Relaxed point defects in TeCd4Be3Si3O12 (P-43n)

Each is one defect in a periodic cell, named by the atoms that it adds and removes. Nearby atoms may have rearranged, and its site needn't be the most stable one. Unless it was free, the lattice is the bulk crystal's, which may come from another functional.

O in place of one Si atom (Be12Cd16O49Si11Te4, charge -3, atomic moments summing to 0.9 μB), loosely relaxed in r2SCAN:
92
Lattice="8.5903 8.5903 0 8.5903 0 -8.5903 0 8.5903 -8.5903" pbc="T T T"
Cd 15.645 15.563 -15.734
Cd 10.404 9.64 -15.141
O 10.038 10.938 -13.591
O 7.2 7.202 -13.515
Be 8.421 6.289 -12.962
Si 6.473 8.565 -12.965
Be 8.598 11.025 -13.036
O 9.673 8.425 -12.922
Te 12.82 12.76 -12.78
O 7.442 9.792 -12.54
O 9.55 7.238 -12.302
O 7.958 5.411 -11.713
Cd 11.037 10.762 -11.71
O 5.64 8.089 -11.639
O 8.887 11.65 -11.544
Cd 5.816 5.877 -11.403
Be 4.369 8.638 -10.777
O 11.429 9.014 -10.758
Si 8.627 4.293 -10.737
Si 8.55 12.937 -10.653
Be 12.874 8.593 -10.544
Cd 7.119 10.235 -10.379
Cd 10.362 7.196 -10.22
Cd 15.699 10.172 -10.125
Cd 10.24 15.59 -10.134
O 4.895 9.971 -9.98
O 9.893 4.932 -9.934
O 12.592 7.094 -9.871
O 3.828 7.385 -9.874
O 7.423 3.737 -9.791
O 9.841 13.45 -9.811
O 13.624 9.755 -9.671
O 7.347 12.363 -9.727
O 5.542 5.503 -9.255
O 11.685 11.63 -9.167
Si 4.332 10.767 -8.654
Be 6.454 4.329 -8.605
Be 10.694 4.3 -8.597
Si 4.363 6.438 -8.644
Te 8.559 8.616 -8.646
Si 12.907 10.752 -8.601
Be 10.824 12.856 -8.636
Si 12.957 6.345 -8.5
Te 0.127 8.643 -8.53
Be 6.49 12.837 -8.501
O 3.089 5.577 -8.099
O 5.541 3.097 -8.033
O 11.671 5.501 -7.993
O 5.556 11.636 -8.023
O 3.868 9.777 -7.488
O 9.732 3.841 -7.436
O 7.309 4.969 -7.403
O 4.993 7.316 -7.44
O 13.448 7.319 -7.298
O 12.36 9.863 -7.314
O 9.906 12.326 -7.337
O 7.372 13.367 -7.254
Cd 10.184 10.138 -7.079
Cd 7.112 7.1 -6.947
Si 8.528 4.339 -6.504
Be 4.384 8.549 -6.543
Be 12.868 8.561 -6.448
Si 8.656 12.821 -6.429
Cd 5.713 2.716 -5.875
Cd 2.68 6.09 -5.897
Cd 5.874 11.342 -5.861
Cd 11.251 5.712 -5.829
O 3.148 8.086 -5.747
O 7.78 3.235 -5.567
O 11.606 7.97 -5.581
O 5.667 9.147 -5.63
O 5.499 0.534 -5.547
O 0.568 5.487 -5.537
O 9.065 5.572 -5.535
O 8.103 11.573 -5.543
O 9.86 9.797 -4.855
O 7.328 7.35 -4.755
Te 4.246 4.403 -4.27
Si 10.755 8.546 -4.318
Si 6.429 8.63 -4.287
Be 8.624 10.703 -4.283
Be 8.562 6.439 -4.24
O 9.862 7.315 -3.723
O 7.359 9.851 -3.722
O 3.097 0.526 -3.106
O 5.468 8.152 -3.079
O 0.579 3.007 -3.014
O 8.002 5.621 -2.932
Cd 2.752 2.694 -2.709
Cd 5.808 5.999 -2.602
O 3.076 3.087 -0.572
O 5.681 5.519 -0.383

Te in place of one Cd atom (Be12Cd15O48Si12Te5, charge +2), loosely relaxed in r2SCAN:
92
Lattice="8.5903 8.5903 0 8.5903 0 -8.5903 0 8.5903 -8.5903" pbc="T T T"
Te 8.663 8.66 -17.116
Cd 15.561 15.571 -15.536
Te 10.386 10.359 -15.441
O 9.785 9.796 -13.451
O 7.364 7.357 -13.407
Be 8.592 6.428 -12.884
Si 10.746 8.548 -12.875
Si 6.438 8.591 -12.884
Be 8.526 10.758 -12.861
Te 12.874 12.871 -12.913
O 7.305 9.869 -12.353
O 9.875 7.303 -12.348
O 11.643 9.142 -11.675
O 9.12 11.637 -11.659
O 8.052 5.548 -11.63
O 5.549 8.044 -11.636
Cd 5.881 5.875 -11.309
Cd 11.3 11.321 -11.259
Be 4.302 8.593 -10.758
Si 8.596 4.298 -10.744
Be 12.892 8.586 -10.738
Si 8.584 12.887 -10.743
Cd 10.171 7.008 -10.16
Cd 7.037 10.175 -10.178
Cd 15.568 10.239 -10.206
Cd 10.244 15.562 -10.199
O 9.883 4.825 -9.884
O 4.842 9.896 -9.908
O 9.849 13.416 -9.861
O 7.366 3.778 -9.812
O 12.338 7.335 -9.848
O 3.782 7.378 -9.81
O 13.425 9.841 -9.849
O 7.337 12.342 -9.845
O 5.543 5.544 -9.144
O 11.635 11.628 -9.117
Be 6.427 4.302 -8.591
Be 10.747 4.326 -8.645
Si 4.303 6.435 -8.588
Si 12.885 6.439 -8.602
Te 8.622 8.606 -8.565
Si 4.326 10.742 -8.644
Si 12.89 10.733 -8.589
Be 6.448 12.896 -8.597
Be 10.737 12.885 -8.592
O 5.565 3.028 -8.065
O 11.64 5.518 -8.062
O 3.025 5.567 -8.074
O 5.516 11.646 -8.044
O 9.772 3.753 -7.391
O 3.778 9.76 -7.409
O 7.289 4.851 -7.306
O 4.842 7.284 -7.298
O 13.415 7.322 -7.337
O 12.362 9.85 -7.328
O 9.854 12.361 -7.332
O 7.335 13.43 -7.341
Cd 7.024 7.039 -7.009
Cd 10.199 10.198 -6.983
Si 8.528 4.321 -6.427
Be 4.339 8.517 -6.428
Be 12.884 8.589 -6.446
Si 8.593 12.891 -6.45
Cd 5.837 2.684 -5.896
Cd 2.695 5.846 -5.908
Cd 11.316 5.922 -5.882
Cd 5.923 11.298 -5.86
O 2.938 8.136 -5.66
O 5.565 0.517 -5.566
O 8.108 2.955 -5.64
O 0.529 5.564 -5.563
O 8.065 11.634 -5.555
O 9.136 5.521 -5.539
O 11.626 8.064 -5.548
O 5.528 9.117 -5.541
O 7.34 7.338 -4.838
O 9.847 9.851 -4.822
Te 4.291 4.3 -4.29
Be 8.587 6.447 -4.285
Si 6.441 8.582 -4.292
Si 10.732 8.592 -4.292
Be 8.59 10.735 -4.297
O 9.844 7.332 -3.752
O 7.321 9.849 -3.763
O 3.029 0.528 -3.029
O 0.52 3.024 -3.026
O 8.046 5.552 -3.039
O 5.552 8.045 -3.037
Cd 2.682 2.691 -2.736
Cd 5.879 5.877 -2.715
O 5.552 5.552 -0.548
O 2.923 2.915 -0.426

Te in place of one Cd atom (Be12Cd15O48Si12Te5, charge +1, atomic moments summing to 0.6 μB), relaxed in r2SCAN:
92
Lattice="8.5903 8.5903 0 8.5903 0 -8.5903 0 8.5903 -8.5903" pbc="T T T"
Te 8.632 8.622 -17.143
Cd 15.601 15.609 -15.597
Te 10.576 10.528 -15.283
O 7.356 7.347 -13.419
O 9.758 9.773 -13.42
Be 8.586 6.421 -12.894
Si 10.731 8.55 -12.864
Si 6.432 8.581 -12.895
Be 8.526 10.748 -12.86
Te 12.873 12.871 -12.902
O 9.88 7.279 -12.351
O 7.289 9.865 -12.357
O 5.537 8.034 -11.651
O 8.047 5.536 -11.64
O 11.612 9.134 -11.64
O 9.116 11.616 -11.638
Cd 5.881 5.873 -11.313
Cd 11.301 11.319 -11.265
Be 4.297 8.59 -10.766
Si 8.589 4.286 -10.749
Be 12.885 8.593 -10.737
Si 8.592 12.887 -10.746
Cd 10.182 7 -10.164
Cd 7.05 10.186 -10.185
Cd 15.604 10.18 -10.162
Cd 10.187 15.608 -10.156
O 4.849 9.914 -9.952
O 9.888 4.817 -9.905
O 13.419 9.855 -9.865
O 9.864 13.419 -9.881
O 7.36 3.768 -9.818
O 12.348 7.34 -9.84
O 3.775 7.38 -9.809
O 7.347 12.356 -9.839
O 5.527 5.531 -9.158
O 11.629 11.627 -9.119
Si 4.349 10.724 -8.653
Be 6.418 4.295 -8.598
Be 10.732 4.332 -8.639
Si 4.294 6.428 -8.594
Si 12.88 6.436 -8.592
Te 8.608 8.597 -8.583
Si 12.887 10.731 -8.596
Be 6.451 12.891 -8.589
Be 10.731 12.887 -8.602
O 5.553 3.027 -8.058
O 11.613 5.543 -8.062
O 3.018 5.56 -8.071
O 5.558 11.612 -8.054
O 3.827 9.706 -7.46
O 9.736 3.787 -7.421
O 9.834 12.355 -7.352
O 7.258 4.856 -7.301
O 4.841 7.247 -7.287
O 13.414 7.306 -7.323
O 12.354 9.834 -7.345
O 7.318 13.426 -7.326
Cd 7.024 7.045 -6.994
Cd 10.196 10.197 -6.982
Be 12.885 8.582 -6.451
Si 8.586 12.889 -6.452
Si 8.518 4.334 -6.44
Be 4.35 8.511 -6.444
Cd 5.858 2.689 -5.89
Cd 2.698 5.879 -5.907
Cd 11.306 5.919 -5.878
Cd 5.921 11.298 -5.867
O 5.556 0.523 -5.57
O 8.098 3.014 -5.589
O 0.537 5.553 -5.565
O 9.122 5.556 -5.568
O 2.987 8.146 -5.608
O 11.624 8.065 -5.552
O 5.552 9.114 -5.566
O 8.066 11.63 -5.556
O 7.348 7.35 -4.823
O 9.825 9.828 -4.827
Te 4.278 4.295 -4.296
Be 8.594 6.449 -4.287
Si 6.438 8.592 -4.292
Si 10.728 8.583 -4.292
Be 8.58 10.729 -4.294
O 9.861 7.312 -3.753
O 7.3 9.866 -3.76
O 8.046 5.534 -3.06
O 5.526 8.047 -3.058
O 3.025 0.534 -3.037
O 0.526 3.018 -3.034
Cd 2.684 2.692 -2.698
Cd 5.889 5.889 -2.702
O 5.528 5.527 -0.543
O 2.98 2.96 -0.405

Te in place of one Be atom (Be11Cd16O48Si12Te5, charge +4), loosely relaxed in r2SCAN:
92
Lattice="8.5903 8.5903 0 8.5903 0 -8.5903 0 8.5903 -8.5903" pbc="T T T"
Cd 10.106 9.59 -15.562
Cd 15.68 15.573 -15.582
Cd 11.368 14.515 -13.898
O 7.348 7.371 -13.465
O 9.83 9.852 -13.419
Be 8.566 6.477 -12.933
Si 6.442 8.588 -12.89
Si 10.713 8.591 -12.886
Be 8.569 10.703 -12.842
Te 12.976 12.703 -12.79
O 9.83 7.327 -12.359
O 7.346 9.809 -12.317
O 7.979 5.577 -11.695
O 5.538 8.015 -11.67
O 11.563 9.087 -11.584
O 9.092 11.584 -11.589
Cd 5.785 5.897 -11.277
Cd 11.247 11.291 -11.232
Si 8.473 4.303 -10.889
Be 4.319 8.546 -10.774
Be 12.882 8.602 -10.746
Si 8.585 12.874 -10.727
Cd 10.109 7.578 -10.221
Cd 7.093 10.206 -10.204
Cd 15.502 10.211 -10.213
Cd 10.234 15.524 -10.184
O 9.766 5.088 -9.949
O 3.795 7.297 -9.889
O 4.907 9.781 -9.869
O 7.297 12.384 -9.852
O 9.856 13.385 -9.857
O 7.404 3.764 -9.828
O 12.287 7.346 -9.801
O 13.382 9.831 -9.836
O 5.589 5.558 -9.093
O 11.624 11.623 -9.094
Be 6.446 4.295 -8.592
Te 10.734 4.291 -8.594
Si 4.301 6.432 -8.601
Si 12.995 6.59 -8.585
Si 4.412 10.587 -8.594
Si 12.89 10.747 -8.581
Be 6.44 12.886 -8.587
Be 10.738 12.885 -8.59
Te 8.501 8.695 -8.408
O 5.591 3.027 -8.091
O 3.031 5.562 -8.09
O 5.482 11.648 -8.058
O 11.7 5.65 -7.808
O 7.407 4.827 -7.355
O 3.697 9.832 -7.381
O 4.792 7.349 -7.345
O 13.482 7.395 -7.306
O 12.378 9.883 -7.295
O 9.852 12.383 -7.327
O 7.295 13.388 -7.323
O 9.774 3.511 -7.226
Cd 6.904 6.962 -6.952
Cd 10.227 10.244 -6.991
Si 8.585 12.896 -6.452
Be 4.293 8.578 -6.434
Be 12.903 8.634 -6.41
Si 8.477 4.294 -6.292
Cd 5.798 2.685 -5.911
Cd 2.656 5.89 -5.948
Cd 5.979 11.256 -5.917
O 0.506 5.591 -5.587
O 2.978 8.094 -5.593
O 11.642 8.065 -5.555
O 5.543 9.108 -5.558
O 5.538 0.572 -5.519
O 7.986 3.019 -5.484
O 9.187 5.51 -5.538
O 8.095 11.64 -5.536
O 7.346 7.331 -4.81
O 9.909 9.892 -4.788
Te 4.389 4.486 -4.396
Be 8.594 6.452 -4.28
Si 6.443 8.593 -4.293
Si 10.761 8.593 -4.291
Be 8.592 10.732 -4.305
O 9.909 7.293 -3.795
O 7.341 9.857 -3.775
Cd 2.778 2.676 -3.292
O 0.599 3.089 -3.051
O 8.091 5.538 -3.054
O 3.056 0.535 -3.03
O 5.539 8.072 -3.034
Cd 5.975 5.925 -2.669
O 3.12 2.933 -0.792
O 5.478 5.531 -0.53
Te 8.487 8.496 -0.187

Te in place of one Be atom (Be11Cd16O48Si12Te5, charge +2), loosely relaxed in r2SCAN:
92
Lattice="8.5903 8.5903 0 8.5903 0 -8.5903 0 8.5903 -8.5903" pbc="T T T"
Cd 15.637 15.585 -15.643
Cd 10.122 9.809 -15.512
O 7.317 7.399 -13.516
O 9.799 9.858 -13.348
Be 8.523 6.478 -13.014
Si 6.424 8.595 -12.876
Si 10.696 8.585 -12.892
Te 12.942 12.773 -12.784
Be 8.531 10.689 -12.747
O 9.798 7.312 -12.439
O 7.338 9.766 -12.225
O 7.908 5.542 -11.849
O 5.511 8.024 -11.654
O 11.561 9.054 -11.59
O 9.099 11.598 -11.526
Cd 11.247 11.253 -11.257
Cd 5.812 5.905 -11.239
Si 8.632 4.373 -11.042
Be 4.292 8.585 -10.755
Be 12.89 8.587 -10.741
Si 8.576 12.886 -10.674
O 10.102 5.027 -10.503
Cd 10.134 7.348 -10.289
Cd 15.591 10.322 -10.248
Cd 10.257 15.559 -10.158
Cd 6.989 10.18 -10.112
O 4.768 9.91 -9.905
O 13.442 9.858 -9.904
O 7.638 3.878 -9.836
O 3.842 7.307 -9.831
O 12.301 7.377 -9.776
O 7.289 12.356 -9.823
O 9.852 13.418 -9.814
O 11.688 11.646 -9.122
O 5.688 5.573 -9.032
Be 6.613 4.298 -8.587
Te 10.277 4.385 -8.562
Si 4.364 6.425 -8.556
Si 12.918 6.517 -8.566
Si 4.26 10.713 -8.604
Si 12.956 10.755 -8.634
Be 6.393 12.895 -8.598
Be 10.775 12.884 -8.59
Te 8.537 8.584 -8.483
O 5.695 3.012 -8.17
O 3.098 5.533 -8.061
O 5.427 11.682 -8.064
O 11.644 5.569 -7.927
O 3.71 9.815 -7.391
O 9.859 12.347 -7.359
O 7.293 13.404 -7.367
O 7.565 4.715 -7.295
O 4.856 7.324 -7.291
O 13.442 7.338 -7.288
O 12.44 9.887 -7.346
Cd 10.256 10.199 -7.039
Cd 7.006 6.88 -6.94
O 10.031 3.509 -6.742
Si 8.573 12.871 -6.51
Be 4.301 8.59 -6.449
Be 12.912 8.617 -6.42
Si 8.601 4.196 -6.139
Cd 5.797 2.71 -5.95
Cd 2.649 5.915 -5.922
Cd 5.899 11.282 -5.921
O 0.493 5.574 -5.654
O 2.976 8.117 -5.6
O 11.632 8.063 -5.56
O 5.525 9.129 -5.551
O 8.05 11.597 -5.635
O 5.52 0.595 -5.502
Cd 11.355 5.895 -5.508
O 9.155 5.522 -5.409
O 7.895 3.034 -5.309
O 9.851 9.829 -4.875
O 7.328 7.325 -4.802
Te 4.329 4.4 -4.389
Be 8.57 10.699 -4.393
Si 6.416 8.584 -4.297
Si 10.731 8.59 -4.304
Be 8.58 6.461 -4.212
O 7.317 9.847 -3.789
O 9.879 7.319 -3.747
O 0.55 3.04 -3.196
O 5.513 8.037 -3.055
O 3.017 0.531 -3.035
Cd 2.75 2.697 -3.01
O 8.059 5.565 -2.969
Cd 5.9 5.882 -2.707
O 2.927 3.05 -0.583
O 5.482 5.55 -0.546
Te 8.545 8.586 -0.132

Te in place of one Be atom (Be11Cd16O48Si12Te5, charge +1, atomic moments summing to 0.6 μB), loosely relaxed in r2SCAN:
92
Lattice="8.5903 8.5903 0 8.5903 0 -8.5903 0 8.5903 -8.5903" pbc="T T T"
Cd 15.625 15.591 -15.678
Cd 10.159 9.921 -15.512
O 7.336 7.415 -13.553
O 9.786 9.868 -13.342
Be 8.523 6.476 -13.035
Si 6.432 8.589 -12.887
Si 10.677 8.59 -12.889
Te 12.897 12.799 -12.826
Be 8.523 10.703 -12.739
O 9.785 7.314 -12.436
O 7.339 9.76 -12.22
O 7.854 5.516 -11.92
O 5.52 7.993 -11.677
O 11.549 9.037 -11.58
O 9.119 11.615 -11.531
Cd 11.265 11.242 -11.275
Cd 5.779 5.873 -11.247
Si 8.578 4.366 -11.08
Be 4.321 8.579 -10.758
Be 12.877 8.556 -10.722
Si 8.598 12.903 -10.677
O 10.024 5.023 -10.545
Cd 10.155 7.269 -10.267
Cd 15.598 10.312 -10.239
Cd 7.036 10.178 -10.094
Cd 10.245 15.585 -10.15
O 7.543 3.904 -9.888
O 4.853 9.839 -9.877
O 13.436 9.837 -9.893
O 3.835 7.3 -9.84
O 12.315 7.324 -9.776
O 7.33 12.352 -9.821
O 9.873 13.435 -9.815
O 11.692 11.644 -9.133
O 5.673 5.58 -9.026
Be 6.584 4.298 -8.589
Te 10.156 4.315 -8.583
Si 4.357 6.438 -8.554
Si 12.913 6.444 -8.554
Si 4.326 10.733 -8.631
Si 12.947 10.741 -8.631
Be 6.438 12.883 -8.592
Be 10.786 12.885 -8.59
Te 8.563 8.567 -8.483
O 5.678 3.006 -8.165
O 5.557 11.619 -8.06
O 3.101 5.536 -8.05
O 11.731 5.46 -7.911
O 3.729 9.855 -7.405
O 9.873 12.333 -7.365
O 7.332 13.417 -7.364
O 7.524 4.694 -7.279
O 4.849 7.341 -7.292
O 13.436 7.332 -7.303
O 12.426 9.879 -7.343
Cd 10.246 10.184 -7.025
Cd 7.012 6.882 -6.938
O 10.013 3.571 -6.637
Be 4.289 8.622 -6.462
Si 8.598 12.868 -6.504
Be 12.909 8.599 -6.425
Si 8.57 4.228 -6.099
Cd 5.781 2.714 -5.941
Cd 2.676 5.938 -5.906
Cd 5.89 11.305 -5.898
O 0.528 5.567 -5.652
Cd 11.301 5.879 -5.682
O 2.963 8.142 -5.604
O 11.633 8.052 -5.553
O 8.06 11.593 -5.64
O 5.521 0.593 -5.508
O 5.5 9.147 -5.541
O 9.095 5.582 -5.4
O 7.852 3.075 -5.258
O 9.846 9.819 -4.871
O 7.301 7.339 -4.797
Te 4.29 4.369 -4.373
Be 8.564 10.685 -4.393
Si 6.386 8.592 -4.293
Si 10.743 8.592 -4.294
Be 8.566 6.5 -4.193
O 7.292 9.851 -3.79
O 9.855 7.357 -3.718
O 0.509 3.011 -3.187
O 5.495 8.03 -3.052
O 3.048 0.543 -3.041
Cd 2.719 2.715 -2.895
O 8.06 5.59 -2.948
Cd 5.89 5.872 -2.696
O 3.148 3.127 -0.682
O 5.551 5.556 -0.534
Te 8.569 8.626 -0.094

Te in place of one Si atom (Be12Cd16O48Si11Te5, charge +2), loosely relaxed in r2SCAN:
92
Lattice="8.5903 8.5903 0 8.5903 0 -8.5903 0 8.5903 -8.5903" pbc="T T T"
Cd 10.14 10.23 -15.978
Cd 15.551 15.581 -15.56
O 9.783 9.939 -13.66
O 7.388 7.347 -13.41
Te 12.935 12.943 -13.026
Be 8.495 6.329 -12.875
Si 6.466 8.591 -12.887
Te 10.739 8.59 -12.887
Be 8.491 10.853 -12.896
O 7.378 9.842 -12.362
O 9.794 7.236 -12.115
O 9.139 11.637 -11.665
O 8.003 5.498 -11.63
O 5.587 8.081 -11.621
O 11.691 9.362 -11.537
Cd 5.843 5.902 -11.297
Cd 11.336 11.682 -11.246
Be 4.302 8.593 -10.751
Si 8.567 4.264 -10.732
Si 8.59 12.879 -10.747
Be 12.986 8.6 -10.625
Cd 6.96 10.191 -10.207
Cd 15.638 10.178 -10.195
Cd 10.223 15.563 -10.223
O 9.834 4.8 -9.857
O 3.784 7.322 -9.876
O 4.813 9.858 -9.853
O 9.895 13.37 -9.889
O 7.336 3.727 -9.821
Cd 10.139 6.952 -9.791
O 12.339 7.369 -9.84
O 13.476 9.847 -9.797
O 7.347 12.348 -9.845
O 5.549 5.523 -9.16
O 11.646 11.621 -9.097
Be 6.444 4.295 -8.591
Be 10.721 4.295 -8.591
Si 4.321 6.436 -8.622
Si 12.889 6.45 -8.598
Si 4.297 10.73 -8.583
Si 12.912 10.745 -8.561
Be 6.444 12.885 -8.59
Be 10.756 12.886 -8.591
Te 8.537 8.715 -8.536
O 3.053 5.562 -8.087
O 11.583 5.593 -8.107
O 5.541 11.629 -8.053
O 5.553 3.064 -8.023
O 7.337 4.865 -7.362
O 4.887 7.332 -7.386
O 9.834 3.79 -7.324
O 13.405 7.324 -7.33
O 3.747 9.81 -7.342
O 12.372 9.86 -7.307
O 9.894 12.401 -7.293
O 7.346 13.425 -7.336
Cd 7.053 7.009 -6.99
Cd 10.217 10.203 -6.964
Be 4.395 8.579 -6.558
Si 8.566 4.327 -6.451
Be 12.892 8.588 -6.433
Si 8.59 12.894 -6.436
Cd 5.84 2.689 -5.883
Cd 2.747 5.499 -5.938
Cd 11.254 5.929 -5.914
Cd 5.927 11.268 -5.895
O 5.588 0.509 -5.564
O 8.001 3.091 -5.554
O 9.103 5.582 -5.567
O 3.1 7.817 -5.647
O 11.63 8.073 -5.556
O 8.073 11.625 -5.562
O 0.549 5.546 -5.518
O 5.504 9.115 -5.543
O 7.302 7.326 -4.808
O 9.846 9.849 -4.816
Be 8.586 6.455 -4.295
Si 6.421 8.591 -4.296
Si 10.739 8.591 -4.296
Be 8.585 10.727 -4.298
Te 4.346 4.234 -4.18
O 9.849 7.33 -3.778
O 7.298 9.859 -3.786
O 3.04 0.52 -3.037
O 0.515 3.009 -3.026
O 8.073 5.556 -3.031
O 5.505 8.065 -3.049
Cd 2.668 2.666 -2.679
Cd 5.927 5.913 -2.694
O 2.993 2.998 -0.485
O 5.54 5.548 -0.54
Te 8.541 8.475 -0.066

Cd in place of one O atom (Be12Cd17O47Si12Te4, charge +2), loosely relaxed in r2SCAN:
92
Lattice="8.5903 8.5903 0 8.5903 0 -8.5903 0 8.5903 -8.5903" pbc="T T T"
Cd 10.292 10.238 -16.308
Cd 15.487 15.481 -15.495
Cd 8.917 9.163 -14.253
O 7.47 7.525 -13.38
Si 10.895 8.415 -12.907
Te 12.865 12.886 -12.934
Be 8.664 6.407 -12.833
Si 6.385 8.647 -12.812
Be 8.154 11.12 -12.661
O 10.005 7.181 -12.309
O 7.248 9.934 -12.244
O 11.604 9.179 -11.674
O 8.054 5.554 -11.632
O 5.537 8.003 -11.616
O 9.093 11.724 -11.63
Cd 5.867 5.814 -11.3
Cd 11.297 11.338 -11.291
Be 12.89 8.616 -10.755
Si 8.617 4.306 -10.735
Be 4.303 8.58 -10.713
Si 8.593 12.958 -10.66
Cd 15.518 10.256 -10.239
Cd 10.239 15.597 -10.197
Cd 10.205 7.008 -10.112
Cd 7.052 10.17 -9.972
O 9.882 4.836 -9.856
O 12.38 7.351 -9.86
O 4.871 9.866 -9.88
O 13.378 9.868 -9.875
O 7.376 3.776 -9.827
O 3.773 7.351 -9.805
O 7.354 12.359 -9.804
O 9.869 13.452 -9.801
O 5.579 5.541 -9.151
O 11.596 11.624 -9.127
Te 16.995 8.495 -8.671
Be 6.455 4.301 -8.599
Be 10.745 4.35 -8.586
Si 4.344 6.436 -8.582
Si 12.887 6.468 -8.586
Si 4.364 10.717 -8.593
Si 12.864 10.747 -8.61
Be 6.447 12.894 -8.573
Be 10.766 12.903 -8.564
Te 8.675 8.559 -8.505
O 5.551 3.038 -8.114
O 11.623 5.584 -8.051
O 3.097 5.54 -8.038
O 5.59 11.618 -8.048
O 9.818 3.76 -7.352
O 4.932 7.321 -7.36
O 3.812 9.781 -7.374
O 7.3 4.787 -7.285
O 13.409 7.369 -7.328
O 12.378 9.89 -7.309
O 9.889 12.387 -7.288
O 7.341 13.403 -7.314
Cd 7.058 6.977 -6.968
Cd 10.205 10.217 -6.954
Be 4.4 8.545 -6.461
Si 8.577 4.263 -6.432
Be 12.884 8.617 -6.431
Si 8.609 12.896 -6.421
Cd 5.715 2.763 -5.963
Cd 2.741 5.753 -5.881
Cd 11.255 5.923 -5.872
Cd 5.927 11.303 -5.86
O 0.515 5.606 -5.567
O 5.641 9.138 -5.602
O 5.573 0.566 -5.529
O 8.014 2.967 -5.548
O 9.105 5.471 -5.487
O 3.276 7.891 -5.485
O 11.653 8.076 -5.532
O 8.091 11.646 -5.525
O 7.355 7.324 -4.804
O 9.88 9.862 -4.799
Be 8.592 6.441 -4.259
Si 6.476 8.602 -4.311
Si 10.753 8.593 -4.276
Be 8.62 10.745 -4.277
Te 4.338 4.299 -4.2
O 9.873 7.318 -3.768
O 7.364 9.853 -3.76
O 5.541 8.105 -3.069
O 3.035 0.518 -2.996
O 0.558 3.043 -3.02
O 8.052 5.613 -2.958
Cd 2.719 2.692 -2.718
Cd 5.886 5.967 -2.666
O 3.043 2.999 -0.49
O 5.559 5.567 -0.497

Cd in place of one O atom (Be12Cd17O47Si12Te4, charge +4), loosely relaxed in r2SCAN:
92
Lattice="8.5903 8.5903 0 8.5903 0 -8.5903 0 8.5903 -8.5903" pbc="T T T"
Cd 10.319 10.155 -16.124
Cd 15.554 15.402 -15.499
O 7.418 7.418 -13.426
Si 6.48 8.618 -12.857
Te 12.963 12.89 -12.925
Be 8.579 6.404 -12.839
Be 8.232 11.008 -12.754
Si 11.033 8.277 -12.679
O 7.366 9.856 -12.278
O 9.875 7.319 -12.228
O 5.543 8.05 -11.681
O 9.146 11.661 -11.711
O 8.049 5.542 -11.579
O 11.687 9.224 -11.607
Cd 11.358 11.461 -11.29
Cd 5.878 5.887 -11.236
Si 8.568 4.269 -10.696
Be 4.345 8.617 -10.743
Si 8.625 12.872 -10.725
Be 12.976 8.595 -10.641
Cd 10.424 15.397 -10.365
Cd 15.652 10.181 -10.344
Cd 7.065 10.139 -10.058
Cd 10.165 6.918 -9.963
O 4.889 9.892 -9.911
O 7.357 12.327 -9.88
O 9.917 13.324 -9.853
O 7.327 3.709 -9.779
O 9.847 4.762 -9.811
O 12.363 7.34 -9.837
O 3.86 7.364 -9.807
O 13.525 9.797 -9.733
O 5.584 5.519 -9.056
O 11.714 11.623 -9.119
Te 8.565 16.987 -8.691
Be 10.774 4.293 -8.564
Si 4.337 6.433 -8.558
Si 12.91 6.447 -8.578
Si 4.387 10.735 -8.62
Si 12.915 10.714 -8.553
Be 10.786 12.848 -8.571
Be 6.491 12.858 -8.596
Be 6.487 4.292 -8.527
Te 8.555 8.525 -8.521
O 3.039 5.554 -8.12
O 5.622 11.61 -8.053
O 11.634 5.575 -8.047
O 5.588 2.978 -7.884
O 3.847 9.794 -7.398
O 7.437 13.359 -7.379
O 9.897 3.697 -7.309
O 7.399 4.779 -7.303
O 13.461 7.382 -7.347
O 9.965 12.359 -7.263
O 4.782 7.252 -7.225
O 12.354 9.907 -7.229
Cd 7.138 1.529 -7.079
Cd 6.97 6.915 -6.95
Cd 10.095 10.156 -6.997
Be 4.334 8.598 -6.465
Si 8.645 4.245 -6.422
Be 12.886 8.553 -6.432
Si 8.653 12.856 -6.424
Cd 2.644 5.891 -6.026
Cd 11.311 5.873 -5.851
Cd 5.952 11.24 -5.884
Cd 4.79 2.772 -5.66
O 5.64 0.645 -5.575
O 8.11 2.89 -5.616
O 2.907 8.2 -5.589
O 8.113 11.592 -5.565
O 9.16 5.444 -5.47
O 0.515 5.555 -5.523
O 11.711 8.044 -5.505
O 5.534 9.084 -5.539
O 7.307 7.243 -4.8
O 9.947 9.892 -4.815
Be 8.61 6.422 -4.289
Si 6.453 8.541 -4.314
Si 10.781 8.602 -4.288
Be 8.633 10.717 -4.312
Te 4.04 4.63 -3.98
O 9.858 7.35 -3.799
O 7.389 9.781 -3.846
O 3.049 0.519 -2.998
O 0.466 2.989 -2.992
O 8.14 5.583 -2.973
O 5.562 8.079 -3.022
Cd 2.621 2.654 -2.64
Cd 6.029 5.949 -2.609
O 3.058 2.993 -0.484
O 5.59 5.554 -0.481
